Relaxed point defects in CdZn4Se5 (I-4)

Each is one defect in a periodic cell, named by the atoms that it adds and removes. Nearby atoms may have rearranged, and its site needn't be the most stable one. Unless it was free, the lattice is the bulk crystal's, which may come from another functional.

One Se vacancy (Cd6Se29Zn24), relaxed in r2SCAN+rVV10:
59
Lattice="4.525 4.525 8.6059 -4.525 -4.525 8.6059 9.0501 -9.0501 17.2118" pbc="T T T"
Se -0.975 -1.849 4.208
Se 3.559 2.647 7.08
Se 1.904 -0.947 7.276
Zn 1.071 -2.833 8.609
Zn 2.67 0.952 8.619
Se -0.864 -1.959 9.918
Se 4.478 0.038 10.036
Se 2.894 -3.664 10.051
Zn 1.8 -5.362 11.398
Cd 0.038 -0.005 11.42
Zn -1.74 -3.634 11.485
Zn 3.649 -1.812 11.457
Zn 5.411 1.79 11.478
Se 3.536 -6.382 12.838
Se 5.573 -2.636 12.758
Se 0.038 -4.545 12.915
Se 1.924 -0.96 12.984
Cd 4.565 -4.463 14.345
Zn 0.898 -2.735 14.331
Zn 2.798 0.901 14.325
Zn -0.865 -6.329 14.389
Zn 6.425 -0.923 14.377
Se 0.915 -7.25 15.79
Se 8.236 -1.732 15.832
Se 4.578 -0.023 15.755
Se 6.463 -5.437 15.879
Se 2.625 -3.543 15.863
Zn 5.425 -7.228 17.191
Zn 1.718 -5.409 17.159
Zn 7.315 -3.528 17.167
Zn 3.643 -1.766 17.212
Cd 0.84 -9.298 17.733
Se 3.538 -6.397 18.502
Se 5.502 -2.629 18.549
Se 9.072 -4.555 18.611
Se 7.139 -8.075 18.728
Se 1.91 -0.953 18.742
Zn 2.661 -8.271 19.818
Zn 6.27 -9.94 20.072
Zn 8.136 -6.317 20.088
Cd 4.523 -4.531 20.089
Zn 9.772 -3.072 20.336
Se 4.435 -9.021 21.42
Se 10.027 -7.142 21.411
Se 6.431 -5.485 21.624
Se 2.623 -3.547 21.613
Zn 3.646 -10.765 22.943
Cd 9.026 -8.999 23.001
Zn 5.342 -7.264 22.952
Zn 10.807 -5.429 22.974
Zn 7.211 -3.582 22.988
Se 5.523 -11.644 24.259
Se 9.026 -4.483 24.385
Se 7.117 -7.993 24.528
Cd 4.545 -13.537 25.811
Zn 6.405 -9.951 25.805
Zn 7.869 -6.053 25.944
Se 9.856 -7.049 27.118
Se 7.192 -8.083 30.224
